Relaxed surfaces of SbTeSe3 (P21/m)

Miller indices refer to the conventional cell with roughly a = 6.7 Å, b = 4.3 Å, c = 11.1 Å, beta = 100.4°. A slab's termination, or an adsorbate's site, needn't be the most stable one. Unless it was free, the lattice is the bulk crystal's, which may come from another functional.

A (10-2) slab (6 Sb, 18 Se and 6 Te atoms), relaxed in r2SCAN+rVV10 with the first 14 atoms held:
30
Lattice="4.156 0 0 0 15.9033 0 0 0 28.5516" pbc="T T F"
Se 1.039 1.981 11.651
Te 1.039 14.329 11.655
Sb 3.117 3.808 12.147
Se 1.039 12.02 12.389
Se 1.039 5.696 12.737
Se 3.117 15.391 13.68
Se 3.117 9.068 14.028
Sb 1.039 1.376 14.271
Se 3.117 3.203 14.766
Te 3.117 6.758 14.763
Te 1.039 9.892 16.166
Se 1.039 13.447 16.163
Sb 3.117 15.275 16.658
Se 1.039 7.583 16.9
Se 1.039 6.796 7.201
Sb 3.117 8.551 7.834
Se 1.039 10.646 8.452
Se 3.117 4.17 9.199
Se 3.117 13.637 9.572
Sb 1.039 5.912 9.741
Se 3.117 7.962 10.316
Te 3.117 11.246 10.254
Se 1.039 1.168 17.235
Se 3.117 10.679 17.951
Se 3.117 5.04 18.288
Sb 1.039 12.698 18.613
Se 3.117 14.477 19.225
Te 3.117 2.943 19.379
Te 1.039 6.266 20.338
Se 1.039 4.12 21.337

A (10-3) slab (8 Sb, 24 Se and 8 Te atoms), relaxed in r2SCAN+rVV10 with the first 12 atoms held:
40
Lattice="4.156 0 0 0 20.8347 0 0 0 27.9163" pbc="T T F"
Se 3.117 17.302 12.025
Se 1.039 2.732 12.448
Sb 1.039 19.017 13.01
Te 1.039 11.395 13.261
Se 1.039 8.982 13.477
Se 3.117 20.694 13.889
Se 1.039 14.866 14.027
Se 3.117 5.745 14.439
Te 3.117 3.331 14.656
Sb 3.117 16.544 14.906
Se 3.117 11.994 15.468
Se 1.039 18.258 15.892
Se 1.039 5.077 7.278
Se 3.117 15.595 7.492
Te 3.117 13.277 7.998
Sb 3.117 6.628 8.26
Se 3.117 2.077 8.641
Se 1.039 8.627 9.38
Sb 1.039 3.64 9.583
Te 1.039 16.293 9.673
Se 1.039 13.984 10.244
Se 1.039 20.193 10.543
Se 3.117 5.559 10.574
Se 3.117 11.217 11.113
Te 3.117 8.697 11.222
Sb 3.117 0.99 11.415
Sb 1.039 13.736 16.502
Te 1.039 6.029 16.694
Se 1.039 3.509 16.804
Se 1.039 9.167 17.343
Se 3.117 15.368 17.374
Se 3.117 0.742 17.672
Te 3.117 19.268 18.243
Sb 3.117 11.086 18.333
Se 3.117 6.099 18.537
Se 1.039 12.649 19.275
Sb 1.039 8.098 19.656
Te 1.039 1.449 19.918
Se 1.039 19.966 20.424
Se 3.117 9.649 20.638
